Relaxed structures from a DFT study of Mg on B's site in BN (P63/mmc); at the measured lattice

They can include metastable forms, forms that only their symmetry keeps from distorting, and reference structures, such as a clean host or a free molecule. Many lattices were held, and may come from another functional. Learned potentials proposed many of the starting structures, and made any amorphous part.

A supercell with the defect (83 B, 1 Mg and 84 N atoms, charge -1), relaxed in r2SCAN:
168
Lattice="-8.764 6.5056 -6.661 -8.764 6.5056 6.661 8.764 6.5056 -6.661" pbc="T T T"
N 0.193 11.48 -11.312
Mg -1.344 12.252 -10.553
B -6.262 9.393 -8.321
B -3.76 9.392 -8.295
B -1.249 9.391 -8.266
B 1.258 9.393 -8.289
B 3.759 9.394 -8.327
N -5.007 10.118 -8.308
N -2.504 10.118 -8.25
N 2.506 10.118 -8.304
B -5.014 11.561 -8.299
N -6.259 12.286 -8.327
N -3.757 12.288 -8.253
N -1.254 12.287 -8.322
B -6.261 13.733 -8.326
B -3.76 13.738 -8.267
N -5.007 14.456 -8.307
B -5.008 15.904 -8.322
N -6.259 16.624 -8.329
N 0.002 10.116 -8.235
B -2.523 11.554 -8.228
B 0.022 11.554 -8.243
B -1.25 13.758 -8.241
N -2.505 14.46 -8.234
N 6.14 5.013 -5.082
N -6.19 5.073 -5.08
N 3.708 5.074 -5.079
B 4.987 5.78 -5.065
N -8.732 9.473 -5.085
B -10.002 10.17 -5.091
B -7.489 10.164 -5.058
N -10.003 11.614 -5.071
N -7.486 11.607 -5.054
B -8.746 12.327 -5.057
B -7.477 14.466 -5.081
N -7.454 15.886 -5.114
N -4.968 15.912 -5.055
B -6.222 16.639 -5.086
N -3.72 5.075 -5.034
N -1.24 5.074 -4.994
N 1.24 5.075 -5.009
B -4.97 5.8 -5.049
B -2.484 5.8 -5.007
B 0.003 5.8 -4.996
B 2.488 5.802 -5.035
N -4.987 7.249 -5.009
N -2.488 7.246 -4.998
N 0.007 7.246 -4.994
N 2.505 7.251 -5.017
N 5.013 7.26 -4.986
B -6.258 7.966 -4.978
B -3.744 7.967 -4.996
B -1.241 7.967 -4.986
B 1.262 7.969 -4.997
B 3.774 7.971 -5.012
N -6.24 9.423 -5.013
N -3.738 9.413 -4.984
N -1.24 9.412 -4.974
N 1.257 9.415 -4.983
N 3.759 9.427 -5.022
B -4.993 10.134 -4.998
B -2.49 10.133 -4.973
B 0.01 10.134 -4.97
B 2.511 10.137 -4.996
N -4.984 11.58 -5.004
N -2.487 11.579 -4.976
N 0.008 11.579 -4.967
B -6.233 12.31 -5.031
B -3.738 12.302 -4.986
B -1.239 12.302 -4.961
N -6.223 13.745 -5.05
N -3.731 13.745 -4.995
N -1.239 13.745 -4.97
N -8.743 13.763 -5.049
B -10.002 14.499 -5.034
B -4.98 14.472 -5.032
B -2.486 14.471 -4.983
N -9.999 15.927 -4.994
B -7.461 5.77 -4.876
N -7.495 7.254 -4.887
B -8.766 8.026 -4.877
B 6.284 8.033 -4.931
B -8.695 16.636 -4.936
N -10.012 7.465 -4.648
B -2.501 2.886 -1.663
B 0.001 2.886 -1.658
N -3.754 3.611 -1.678
N -1.25 3.611 -1.677
N 1.253 3.612 -1.672
B -3.753 5.056 -1.676
B -1.251 5.055 -1.682
B 1.251 5.056 -1.676
N -5.006 5.78 -1.655
N -2.502 5.78 -1.686
N 0.001 5.78 -1.685
B -5.005 7.227 -1.653
B -2.502 7.226 -1.675
B 0.001 7.226 -1.676
N -3.754 7.949 -1.67
N -1.25 7.948 -1.672
N 1.254 7.949 -1.675
B -6.256 9.397 -1.652
B -3.752 9.396 -1.659
B 1.252 9.396 -1.658
N -12.518 10.12 -1.662
N -7.51 10.12 -1.655
N -5.006 10.118 -1.667
N -2.502 10.117 -1.654
B -15.025 11.564 -1.656
B -12.52 11.567 -1.676
B -10.014 11.567 -1.674
B -7.509 11.566 -1.676
B -5.003 11.565 -1.666
N -13.771 12.288 -1.674
N -11.266 12.289 -1.679
N -8.762 12.288 -1.679
N -6.258 12.287 -1.681
N -3.754 12.286 -1.659
B -13.773 13.732 -1.664
B -11.267 13.733 -1.666
B -8.761 13.733 -1.666
B -6.256 13.732 -1.673
B -3.752 13.73 -1.654
N -15.023 14.455 -1.657
N -12.519 14.456 -1.658
N -7.51 14.456 -1.66
N -5.006 14.455 -1.672
N -2.502 14.454 -1.652
B -6.254 5.057 -1.622
N -7.508 5.782 -1.564
B -7.506 7.23 -1.589
N -8.761 7.954 -1.564
N -6.258 7.95 -1.628
B -11.267 9.403 -1.63
B -8.761 9.401 -1.625
B -1.25 9.396 -1.65
N -10.014 10.12 -1.646
N 0.002 10.117 -1.649
B -2.5 11.564 -1.628
B -0.001 11.564 -1.63
N -1.25 12.286 -1.641
B -1.25 13.728 -1.631
N -10.015 14.457 -1.646
N -2.512 2.974 1.548
B -3.756 3.663 1.589
N -3.757 5.104 1.612
B -5.01 5.806 1.649
B -2.495 5.822 1.605
N -5.018 7.241 1.649
N -2.497 7.258 1.618
B -3.764 7.961 1.615
N -6.272 9.408 1.64
N -3.784 9.381 1.576
B -12.493 10.136 1.634
B -5.018 10.134 1.593
B -2.533 10.137 1.59
N -6.259 5.077 1.671
B -7.506 5.798 1.689
N -7.511 7.241 1.686
B -8.756 7.966 1.689
B -6.262 7.968 1.661
N -11.247 9.408 1.667
N -8.759 9.409 1.679
B -10.003 10.135 1.674
B -7.512 10.136 1.659
N -7.511 5.78 5.019
B -7.513 7.224 5.022
N -8.762 7.948 5.018
